Relaxed structures from a DFT study of these cases:
- a Ga vacancy near the interface of amorphous Al2O3 on amorphous InGaZnO4
- a Ga vacancy with added H near the interface of amorphous Al2O3 on amorphous InGaZnO4

They can include metastable forms and reference structures, such as a clean host or a free molecule. Learned potentials proposed many of the starting structures, and made any amorphous part.

A periodic cell (Al52Ga19HIn20O158Zn20, charge +4), relaxed in r2SCAN:
270
Lattice="11 0 0 0 11 0 0 0 25.6374" pbc="T T T"
O 7.527 9.514 0.205
Ga 8.305 3.69 0.255
O 0.272 9.904 0.278
In 2.568 3.876 0.542
O 5.64 7.2 0.63
Zn 6.919 0.277 0.723
Zn 3.559 0.437 0.723
Ga 5.74 5.316 0.982
In 9.369 9.11 0.975
O 5.833 3.251 1.144
O 9.001 5.224 1.094
In 10.942 6.113 1.143
In 3.56 7.535 1.133
O 1.378 7.686 1.169
O 9.085 2.57 1.544
O 3.876 5.305 1.468
Zn 10.96 2.859 1.651
O 0.444 0.944 1.797
O 3.194 2.123 1.774
O 3.255 9.827 1.793
Zn 1.379 9.582 1.928
O 0.949 4.401 2.205
O 5.721 0.296 2.36
O 9.484 7.502 2.399
O 8.732 10.602 2.425
Ga 5.536 2.127 2.509
O 6.355 5.596 2.812
Zn 8.352 5.797 2.847
Ga 10.311 0.28 3.07
O 4.214 7.659 3.15
Zn 8.664 2.933 3.35
Zn 4.534 4.833 3.379
O 0.237 9.643 3.532
Ga 2.792 1.965 3.557
O 7.005 2.169 3.695
O 0.844 6.69 3.706
In 4.146 9.838 3.709
O 4.504 2.86 3.935
Ga 10.421 7.875 3.907
Ga 1.212 4.868 3.99
In 7.289 10.96 4.033
Zn 2.688 7.146 4.202
O 9.422 4.453 4.259
In 6.041 7.3 4.272
O 9.937 1.441 4.443
O 2.965 0.422 4.536
O 1.571 2.945 4.507
O 3.037 5.231 4.532
O 5.998 9.384 4.484
O 8.054 6.995 4.886
Ga 5.886 2.649 5.321
Zn 10.681 3.137 5.312
O 2.89 8.729 5.303
Zn 1.125 9.436 5.305
O 6.51 4.374 5.426
O 8.615 10.081 5.516
O 10.578 8.099 5.716
O 6.504 0.996 5.799
O 0.706 4.822 5.939
In 8.335 5.148 5.933
O 5.167 6.829 6.084
In 2.664 3.919 6.269
In 9.802 0.493 6.425
Zn 2.689 0.534 6.504
In 8.616 8.268 6.617
O 4.602 3.078 6.742
Zn 0.247 6.49 6.788
O 0.792 10.631 6.809
O 9.932 2.542 7.027
Zn 5.375 5.1 6.986
In 3.562 7.635 7.071
O 9.334 6.254 7.416
O 4.197 10.567 7.418
In 6.384 10.741 7.362
O 2.26 2.212 7.536
O 3.361 5.45 7.624
O 1.521 7.668 7.628
O 7.028 8.84 7.848
O 7.207 4.267 7.868
O 8.45 0.411 8.073
Ga 0.845 9.282 8.156
Ga 4.218 2.185 8.386
In 7.99 2.41 8.594
In 0.316 2.776 8.623
O 6.016 1.53 8.665
O 10.075 9.093 8.689
O 5.918 5.809 8.908
O 4.223 8.185 9.014
O 6.985 4.92 9.179
Ga 3.993 10.12 9.22
Zn 9.238 5.496 9.277
Ga 3.029 4.966 9.352
O 0.08 0.932 9.502
O 2.062 9.649 9.498
O 9.432 3.574 9.631
O 1.338 4.237 9.553
In 6.271 7.905 9.59
O 3.638 0.931 9.738
O 4.076 3.475 9.77
In 9.379 10.902 9.926
O 8.195 7.17 10.136
Ga 9.831 8.002 10.198
Zn 1.737 0.394 10.268
O 10.722 6.462 10.293
O 5.603 9.985 10.368
Zn 6.141 0.878 10.549
Zn 2.899 7.959 10.534
O 8.031 1.369 10.63
O 2.751 6.111 10.792
Ga 3.626 2.404 11.275
In 0.885 5.199 11.432
O 9.832 9.447 11.361
O 5.909 7.038 11.585
O 2.066 1.55 11.714
In 9.095 2.8 11.762
H 3.518 4.823 11.805
Zn 7.79 6.402 11.935
O 3.166 9.343 11.883
O 5.104 1.538 12.105
O 10.892 3.617 12.311
O 3.263 4.025 12.319
Zn 5.008 9.853 12.299
O 8.162 4.624 12.381
O 5.452 7.888 12.687
O 10.093 1.079 12.83
Ga 0.886 1.426 13.068
O 8.324 7.885 13.223
Ga 9.782 9.082 13.168
Ga 2.091 9.371 13.302
O 0.545 8.32 13.372
Ga 5.948 2.129 13.623
O 0.718 5.627 13.566
O 7.788 2.265 13.692
O 5.877 3.94 13.96
Al 7.748 4.183 14.038
Zn 4.001 4.373 14.022
Ga 6.735 8.378 13.988
O 6.184 10.177 13.983
O 1.504 10.928 14.016
Al 0.056 4.073 14.092
O 1.118 2.682 14.327
Al 0.629 7.016 14.589
O 9.535 9.981 14.716
In 9.272 1.095 14.812
O 9.423 3.906 14.852
O 3.121 9.175 14.91
O 7.464 5.722 15.007
O 5.293 1.518 15.292
O 4.146 5.864 15.311
O 5.726 7.701 15.439
O 2.02 6.87 15.614
O 10.238 7.265 15.613
Al 3.712 7.623 15.584
Al 6.129 10.969 15.6
O 3.176 3.566 15.732
Al 2.057 10.496 15.711
Al 5.857 5.806 15.864
Al 1.373 2.575 16.089
O 0.696 4.362 16.069
Al 2.38 5.166 16.133
Al 8.673 6.537 16.072
O 7.75 0.392 16.18
Al 9.904 9.007 16.193
O 2.329 1.113 16.297
O 10.547 1.952 16.402
Al 4.647 2.808 16.424
O 8.214 8.29 16.369
O 0.58 9.672 16.361
Al 9.77 3.611 16.688
O 5.768 4.18 16.732
O 5.529 9.825 16.808
Al 6.576 8.305 17.025
O 8.058 2.851 17.249
O 8.918 5.185 17.2
O 6.67 6.437 17.43
O 3.918 7.752 17.396
O 2.779 10.214 17.595
Al 7.275 4.382 17.658
Al 7.873 1.184 17.773
O 4.328 2.024 17.934
O 2.514 5.306 17.874
Al 4.242 9.403 17.94
O 1.554 2.663 18.034
Al 2.662 1.142 18.148
Al 1.028 9.636 18.081
O 10.173 9.139 18.45
O 10.319 3.549 18.496
Al 2.734 6.935 18.469
O 1.383 8.018 18.618
O 6.484 0.567 18.672
O 9.342 0.831 18.701
Al 10.895 1.835 18.678
Al 1.151 4.364 18.679
O 0.924 0.264 18.803
O 6.762 8.565 18.771
O 0.113 5.801 18.869
Al 9.459 5.091 19.246
Al 7.215 6.828 19.207
Al 10.698 7.482 19.297
O 7.485 4.786 19.363
O 8.953 6.89 19.361
Al 5.139 1.566 19.493
Al 9.476 10.327 19.632
O 4.562 9.391 19.693
O 3.374 0.924 19.86
Al 6.394 10.025 19.865
O 3.475 6.771 20.034
O 0.467 1.948 20.443
O 1.878 4.29 20.368
O 5.962 6.432 20.4
O 6.001 2.849 20.465
O 8.017 10.238 20.541
Al 0.99 0.228 20.724
Al 6.162 4.657 20.82
Al 4.865 7.8 20.831
O 5.579 0.406 20.914
O 2.091 9.804 20.85
O 9.808 4.728 20.953
O 0.132 7.504 21.017
O 10.476 10.364 21.045
Al 3.769 10.533 20.981
Al 2.957 5.498 21.134
Al 1.302 3.028 21.499
O 6.223 8.837 21.496
O 4.387 4.592 21.672
Al 6.607 1.708 21.834
Al 1.683 8.21 21.799
Al 0.071 5.809 21.851
O 3.61 8.291 22.057
O 8.278 2.357 22.248
O 1.83 6.313 22.215
Al 7.624 9.66 22.172
O 7.216 4.871 22.306
Al 8.902 4.202 22.403
O 0.996 0.504 22.537
O 2.689 2.473 22.52
O 0.448 3.996 22.663
O 3.872 10.976 22.776
Al 4.134 3.389 22.945
Al 10.627 10.255 22.866
O 7.021 0.144 23.048
O 9.092 9.096 22.996
O 5.601 2.417 23.146
O 9.777 5.945 23.102
Al 2.464 0.87 23.339
O 0.797 8.895 23.296
O 5.043 6.476 23.594
Al 6.6 5.793 23.689
Al 4.133 7.93 23.678
Al 9.282 7.473 23.762
Al 5.358 10.861 23.756
Al 8.685 1.678 23.857
O 10.011 0.524 24.207
O 9.346 3.513 24.21
O 7.583 7.2 24.21
O 5.336 9.158 24.263
Al 0.127 3.908 24.357
O 4.045 3.497 24.718
O 2.834 8.062 24.833
O 2.164 0.51 25.002
Al 5.696 2.635 25.021
Al 1.045 8.402 25.032
O 6.718 4.641 25.075
O 7.484 1.966 25.165
O 1.028 5.12 25.249
O 10.283 7.659 25.221
Al 6.528 8.245 25.192
O 5.176 0.82 25.256
O 0.642 2.561 25.387
Al 0.458 0.723 25.535

A periodic cell (Al52Ga19HIn20O158Zn20, charge +4), relaxed in r2SCAN:
270
Lattice="11 0 0 0 11 0 0 0 25.6374" pbc="T T T"
O 7.543 9.514 0.225
Ga 8.314 3.718 0.26
O 0.282 9.92 0.273
In 2.608 3.92 0.552
O 5.644 7.21 0.609
Zn 6.923 0.278 0.727
Zn 3.566 0.433 0.698
Ga 5.707 5.323 1.022
In 9.391 9.113 0.983
O 9.03 5.245 1.094
In 10.97 6.123 1.131
In 3.582 7.537 1.134
O 5.823 3.254 1.159
O 1.398 7.705 1.16
O 3.861 5.366 1.451
O 9.098 2.598 1.551
Zn 10.972 2.883 1.649
O 0.471 0.965 1.801
O 3.244 2.112 1.779
O 3.273 9.832 1.78
Zn 1.401 9.607 1.907
O 0.989 4.411 2.204
O 5.711 0.262 2.381
O 9.552 7.509 2.419
O 8.756 10.613 2.435
Ga 5.46 2.102 2.486
O 6.4 5.669 2.794
Zn 8.373 5.843 2.844
Ga 10.336 0.302 3.072
O 4.308 7.758 3.174
Zn 8.631 2.946 3.345
Ga 2.762 1.961 3.548
O 0.287 9.671 3.523
O 6.97 2.154 3.66
Zn 4.884 4.805 3.748
O 0.959 6.704 3.693
In 4.185 9.91 3.683
Ga 10.534 7.888 3.895
O 4.484 2.767 3.977
Ga 1.364 4.886 3.966
In 7.337 0.005 4.052
Zn 2.784 7.171 4.184
O 9.33 4.471 4.298
O 9.957 1.486 4.426
In 6.056 7.424 4.363
O 2.872 0.395 4.521
O 1.597 2.986 4.511
O 3.17 5.256 4.573
O 5.98 9.521 4.65
O 8.038 7.038 4.894
Ga 5.881 2.62 5.326
Zn 10.677 3.241 5.275
O 6.314 4.425 5.25
Zn 1.199 9.501 5.279
O 2.938 8.715 5.36
O 8.682 10.106 5.501
O 10.649 8.122 5.7
O 6.77 1.143 5.902
O 0.776 4.874 5.913
In 8.197 5.165 5.926
O 5.318 6.849 6.236
In 2.696 3.966 6.319
In 9.804 0.573 6.415
Zn 2.619 0.631 6.487
In 8.657 8.309 6.603
O 4.617 3.058 6.753
Zn 0.229 6.5 6.776
O 0.792 10.645 6.817
O 9.938 2.627 6.99
Zn 5.476 5.029 7.066
In 3.57 7.563 7.072
O 9.324 6.342 7.376
In 6.408 10.802 7.364
O 4.219 10.866 7.426
O 2.226 2.278 7.556
O 3.531 5.443 7.698
O 1.532 7.611 7.705
O 7.281 4.47 7.787
O 7.065 8.91 7.879
O 8.464 0.497 8.066
Ga 0.86 9.258 8.121
Ga 4.194 2.177 8.381
In 7.93 2.549 8.473
In 0.249 2.957 8.615
O 10.077 9.059 8.639
O 6.018 1.612 8.689
O 4.193 8.354 8.93
Zn 8.584 5.44 9.011
Ga 3.966 10.226 9.17
O 0.018 1.107 9.514
O 1.303 4.449 9.464
Ga 3.105 5.064 9.453
O 2.02 9.726 9.492
O 9.34 3.704 9.594
In 6.213 8.062 9.627
O 3.603 0.975 9.769
O 4.025 3.47 9.793
In 9.37 10.972 9.888
O 5.254 6.135 10.017
O 8.037 7.085 10.035
Ga 9.697 7.978 10.091
Zn 1.664 0.501 10.188
O 5.609 10.074 10.315
Zn 6.197 0.954 10.533
Zn 2.874 8.053 10.475
O 8.046 1.431 10.609
O 2.597 6.244 10.796
O 10.347 6.623 11.063
Ga 3.62 2.347 11.28
O 9.659 9.454 11.267
In 0.848 5.262 11.416
O 5.518 5.807 11.374
O 2.066 1.503 11.734
In 9.143 2.804 11.711
H 3.812 4.664 11.835
O 3.283 9.311 11.92
Zn 8.536 6.312 11.951
O 5.096 1.431 12.133
O 4.964 6.821 12.207
O 5.905 7.942 12.175
O 10.923 3.629 12.279
O 3.313 3.978 12.312
Zn 5.036 10.043 12.285
O 8.141 4.548 12.364
O 10.112 1.078 12.812
Ga 0.901 1.385 13.09
Ga 9.847 9.08 13.066
O 8.442 7.825 13.222
O 0.597 8.324 13.349
Ga 2.153 9.362 13.297
Ga 5.947 2.099 13.631
O 0.779 5.589 13.591
O 7.779 2.226 13.707
Ga 6.793 8.305 13.875
O 6.228 10.108 13.922
O 5.862 3.908 13.958
Al 7.754 4.128 14.026
O 1.531 10.898 14.028
Al 0.082 4.046 14.071
Zn 3.966 4.309 14.055
O 1.151 2.666 14.319
Al 0.661 7.004 14.562
O 9.558 9.967 14.622
In 9.28 1.079 14.791
O 9.448 3.869 14.823
O 3.139 9.145 14.92
O 7.488 5.674 14.975
O 5.297 1.456 15.286
O 4.143 5.825 15.322
O 5.747 7.648 15.297
O 2.025 6.853 15.627
O 10.253 7.232 15.566
Al 3.715 7.585 15.582
Al 6.157 10.909 15.556
Al 2.062 10.457 15.732
O 3.18 3.529 15.751
Al 5.874 5.751 15.816
Al 8.689 6.501 16.043
Al 1.382 2.543 16.091
O 0.701 4.325 16.086
Al 2.376 5.141 16.142
Al 9.909 8.979 16.073
O 7.771 0.329 16.157
O 2.336 1.081 16.303
O 8.233 8.266 16.319
O 10.562 1.919 16.379
Al 4.658 2.758 16.427
O 0.557 9.65 16.363
Al 9.798 3.584 16.669
O 5.788 4.133 16.711
O 5.532 9.765 16.747
Al 6.59 8.268 16.97
O 8.077 2.797 17.216
O 8.922 5.148 17.17
O 6.67 6.428 17.369
O 3.958 7.714 17.382
Al 7.296 4.321 17.634
O 2.783 10.167 17.584
Al 7.887 1.132 17.752
O 4.333 1.99 17.938
O 2.526 5.28 17.88
Al 4.263 9.373 17.921
O 1.559 2.637 18.037
Al 1.012 9.6 18.093
Al 2.663 1.109 18.158
O 10.318 3.52 18.488
Al 2.76 6.911 18.465
O 10.208 9.113 18.526
O 6.486 0.527 18.647
O 1.403 7.979 18.603
O 9.353 0.801 18.694
Al 10.902 1.812 18.683
Al 1.158 4.341 18.679
O 6.772 8.545 18.724
O 0.94 0.244 18.801
O 0.114 5.772 18.866
Al 9.463 5.065 19.24
Al 7.217 6.806 19.165
O 7.488 4.756 19.331
O 8.954 6.858 19.333
Al 10.705 7.457 19.295
Al 5.149 1.531 19.495
Al 9.489 10.309 19.65
O 4.576 9.364 19.675
Al 6.406 9.991 19.847
O 3.383 0.888 19.864
O 3.49 6.753 20.035
O 0.477 1.935 20.441
O 1.884 4.277 20.369
O 5.974 6.408 20.366
O 6.014 2.824 20.459
O 8.021 10.218 20.534
Al 1.001 0.216 20.728
Al 6.171 4.639 20.81
Al 4.882 7.772 20.829
O 2.087 9.782 20.843
O 5.597 0.377 20.906
O 9.808 4.717 20.952
O 0.136 7.483 21.016
Al 3.776 10.488 20.985
Al 2.966 5.482 21.134
O 10.476 10.38 21.067
Al 1.309 3.015 21.5
O 6.243 8.807 21.477
O 4.4 4.574 21.662
Al 6.622 1.69 21.832
Al 1.686 8.198 21.796
Al 0.081 5.796 21.85
O 3.627 8.31 22.043
O 1.845 6.308 22.213
Al 7.629 9.648 22.167
O 8.287 2.356 22.254
O 7.217 4.867 22.306
Al 8.903 4.201 22.406
O 1.014 0.5 22.538
O 2.701 2.47 22.515
O 0.459 3.992 22.661
O 3.886 10.972 22.775
Al 4.149 3.377 22.94
Al 10.634 10.259 22.875
O 7.033 0.138 23.04
O 9.097 9.095 23.003
O 5.612 2.399 23.146
O 9.789 5.942 23.103
Al 2.48 0.87 23.333
O 0.803 8.892 23.291
O 5.053 6.488 23.55
Al 6.602 5.791 23.695
Al 4.152 7.946 23.669
Al 9.294 7.471 23.764
Al 5.374 10.873 23.753
Al 8.698 1.691 23.866
O 10.023 0.534 24.21
O 9.354 3.521 24.214
O 7.596 7.194 24.214
O 5.365 9.167 24.25
Al 0.139 3.915 24.357
O 4.058 3.494 24.712
O 2.855 8.086 24.824
O 2.171 0.519 24.996
Al 5.715 2.654 25.027
Al 1.065 8.413 25.026
O 6.711 4.641 25.089
O 7.496 1.973 25.176
O 1.044 5.13 25.24
O 10.297 7.668 25.222
Al 6.547 8.252 25.191
O 5.197 0.823 25.264
O 0.649 2.572 25.391
Al 0.468 0.741 25.532

A periodic cell (Al52Ga19HIn20O158Zn20, charge +3, net moment 1 μB), relaxed in r2SCAN:
270
Lattice="11 0 0 0 11 0 0 0 25.6374" pbc="T T T"
Ga 8.269 3.725 0.105
O 7.592 9.466 0.205
O 0.285 9.897 0.236
In 2.605 3.955 0.486
O 5.732 7.178 0.649
Zn 3.52 0.52 0.676
Zn 6.822 0.126 0.75
In 9.422 9.083 1.047
Ga 5.703 5.296 1.093
In 3.613 7.527 1.081
O 1.422 7.714 1.119
O 5.822 3.209 1.169
O 8.994 5.187 1.192
In 0.009 6.141 1.181
O 3.852 5.391 1.315
O 3.034 2.182 1.644
Zn 0.07 2.872 1.602
O 9.117 2.984 1.632
O 3.341 9.816 1.63
O 0.276 0.964 1.702
Zn 1.468 9.616 1.839
O 0.942 4.46 2.169
O 5.757 0.267 2.389
O 9.619 7.484 2.501
O 8.768 10.581 2.48
Ga 5.789 2.103 2.574
O 6.404 5.529 2.884
Ga 10.349 0.267 3.114
Zn 8.428 5.81 3.077
O 4.327 7.686 3.092
Ga 2.832 1.996 3.445
O 0.379 9.701 3.478
In 4.249 9.87 3.546
Zn 8.835 2.868 3.572
O 1.048 6.711 3.645
O 7.177 2.039 3.786
O 4.592 2.667 3.904
Ga 1.344 4.876 3.941
Ga 10.707 7.944 3.939
Zn 5.002 4.677 3.981
O 2.866 0.358 4.231
Zn 2.869 7.11 4.231
In 7.375 10.894 4.166
O 9.354 4.518 4.328
In 6.019 7.317 4.34
O 1.634 3.008 4.36
O 10.091 1.453 4.499
O 3.214 5.185 4.55
O 6.025 9.373 4.496
O 7.908 6.836 5.045
O 2.955 8.807 5.101
Zn 1.552 10.107 5.057
Ga 5.667 2.386 5.522
Zn 0.016 3.007 5.592
O 6.19 4.174 5.58
O 8.728 10.084 5.574
O 10.584 8.093 5.718
O 0.809 4.913 5.838
O 6.536 0.871 5.943
In 8.315 4.955 6.072
O 5.046 6.818 6.178
In 2.695 3.985 6.287
In 9.79 0.556 6.547
O 4.085 2.356 6.606
In 8.654 8.214 6.634
Zn 0.327 6.558 6.696
O 0.824 10.69 6.772
Zn 2.655 0.884 6.99
O 9.592 2.711 6.991
In 3.765 8.225 6.974
O 1.391 2.491 7.104
O 4.124 10.362 7.221
Zn 5.622 5.315 7.25
O 9.471 6.259 7.41
O 1.739 7.663 7.516
In 6.396 10.728 7.632
O 7.045 8.744 7.895
O 3.876 4.583 7.953
O 7.331 4.597 7.954
Ga 0.865 9.21 7.962
O 8.408 0.454 8.165
Ga 4.342 2.638 8.529
In 8 2.611 8.53
O 6.028 1.902 8.636
O 10.129 9.002 8.605
In 0.191 3.024 8.738
O 3.24 1.143 9.029
Zn 8.729 5.537 9.093
O 4.243 8.356 9.067
Ga 3.902 10.304 9.09
O 1.986 9.749 9.388
O 10.916 1.09 9.461
O 9.431 3.771 9.66
Ga 3.693 5.204 9.732
O 5.431 6.043 9.713
In 6.236 8.149 9.847
O 5.662 10.438 9.771
O 1.67 3.85 9.955
In 9.299 10.989 10.019
Zn 1.601 0.511 10.078
H 6.041 5.419 10.129
O 8.096 7.106 10.133
Ga 9.776 7.967 10.093
O 4.325 3.469 10.264
Zn 2.802 8.167 10.423
Zn 6.064 1.24 10.541
O 2.517 6.338 10.503
O 7.998 1.547 10.594
O 10.456 6.508 10.913
Ga 2.813 2.947 11.219
O 9.728 9.427 11.288
In 1.005 5.256 11.544
O 2.121 1.348 11.691
In 9.143 2.805 11.77
O 3.267 9.446 11.822
O 6.075 8.538 11.941
Zn 8.743 6.303 12.024
O 5.173 1.139 12.219
O 10.952 3.547 12.307
Zn 5.073 10.182 12.311
O 8.139 4.569 12.379
O 2.759 4.234 12.504
O 4.769 6.276 12.534
O 10.088 0.975 12.76
O 3.869 6.992 12.904
Ga 0.878 1.343 13.03
Ga 9.872 9.11 13.119
Ga 2.193 9.389 13.244
O 8.523 7.789 13.299
O 0.631 8.34 13.332
Ga 5.967 1.955 13.622
O 0.421 5.652 13.589
O 7.806 2.198 13.712
Ga 6.792 8.418 13.655
O 5.837 3.795 13.89
Zn 3.981 4.26 13.889
Al 7.723 4.077 14.026
O 1.535 10.893 14.004
Al 0.059 4.012 14.101
O 6.364 10.179 14.053
O 1.032 2.553 14.345
Al 0.637 7.037 14.567
O 9.604 9.974 14.693
In 9.319 1.077 14.809
O 9.428 3.776 14.857
O 3.166 9.148 14.881
O 7.503 5.61 14.988
O 5.774 7.639 15.204
O 5.363 1.443 15.346
O 4.171 5.768 15.334
O 2.076 6.809 15.499
Al 3.768 7.565 15.494
Al 6.24 10.918 15.637
O 3.186 3.478 15.703
O 10.306 7.264 15.662
Al 2.091 10.451 15.683
Al 5.886 5.753 15.789
O 0.74 4.313 16.028
Al 8.72 6.511 15.996
Al 1.421 2.533 16.079
Al 2.452 5.116 16.071
O 7.852 0.342 16.232
Al 9.927 8.993 16.178
O 2.356 1.058 16.296
O 0.618 9.645 16.347
Al 4.679 2.759 16.392
O 8.256 8.243 16.355
O 10.584 1.902 16.484
Al 9.79 3.57 16.684
O 5.808 4.125 16.683
O 5.564 9.752 16.767
Al 6.597 8.249 16.914
O 8.942 5.167 17.165
O 8.09 2.825 17.27
O 3.957 7.708 17.325
O 6.648 6.419 17.359
Al 7.298 4.363 17.608
O 2.827 10.173 17.597
Al 7.915 1.165 17.792
O 2.532 5.277 17.823
O 4.347 2.006 17.924
Al 4.288 9.346 17.902
O 1.598 2.634 18.024
Al 2.696 1.103 18.132
Al 1.075 9.607 18.058
Al 2.774 6.9 18.41
O 10.21 9.118 18.428
O 10.355 3.536 18.482
Al 10.925 1.806 18.61
Al 1.177 4.338 18.636
O 1.42 7.979 18.572
O 6.5 0.535 18.656
O 9.365 0.816 18.736
O 6.768 8.536 18.704
O 0.957 0.234 18.784
O 0.139 5.774 18.86
Al 7.232 6.814 19.136
Al 9.479 5.072 19.216
Al 10.724 7.459 19.245
O 7.488 4.784 19.315
O 8.973 6.87 19.318
Al 5.154 1.535 19.465
Al 9.507 10.29 19.608
O 4.596 9.369 19.668
Al 6.424 9.991 19.819
O 3.422 0.88 19.853
O 3.512 6.746 19.986
O 1.907 4.27 20.331
O 0.491 1.926 20.41
O 6.008 2.853 20.418
O 5.997 6.431 20.365
O 8.043 10.175 20.509
Al 0.997 0.211 20.696
Al 6.186 4.666 20.78
Al 4.889 7.781 20.792
O 2.098 9.781 20.825
O 5.646 0.394 20.924
O 9.794 4.703 20.933
O 0.158 7.496 20.963
O 10.492 10.335 21.025
Al 3.779 10.477 20.968
Al 2.982 5.478 21.092
Al 1.312 3.018 21.461
O 6.234 8.822 21.485
O 4.413 4.574 21.65
Al 6.608 1.753 21.757
Al 0.086 5.803 21.796
Al 1.694 8.184 21.761
O 3.639 8.301 22.011
Al 7.654 9.604 22.135
O 1.857 6.304 22.162
O 8.269 2.316 22.256
O 7.213 4.841 22.294
Al 8.907 4.177 22.4
O 1.005 0.467 22.513
O 2.706 2.449 22.471
O 0.47 3.996 22.626
Al 10.644 10.212 22.831
O 3.891 10.955 22.763
Al 4.157 3.349 22.906
O 9.831 5.993 23.042
O 9.109 9.059 22.968
O 7.129 0.109 23.101
O 5.617 2.348 23.127
Al 2.468 0.858 23.303
O 0.798 8.849 23.268
O 5.068 6.492 23.559
Al 4.169 7.95 23.637
Al 6.6 5.767 23.684
Al 5.386 10.862 23.729
Al 8.479 1.361 23.769
Al 9.315 7.462 23.761
O 9.966 0.448 24.144
O 9.319 3.701 24.179
O 7.62 7.148 24.202
O 5.401 9.154 24.24
Al 0.1 3.938 24.315
O 4.066 3.451 24.672
O 2.865 8.074 24.776
O 2.129 0.53 24.96
Al 5.698 2.621 25.038
Al 1.073 8.39 25.007
O 6.674 4.62 25.087
O 5.21 0.795 25.248
O 7.528 1.954 25.182
O 1.016 5.126 25.225
Al 6.577 8.206 25.18
O 0.528 2.546 25.306
O 10.28 7.634 25.252
Al 0.4 0.723 25.458
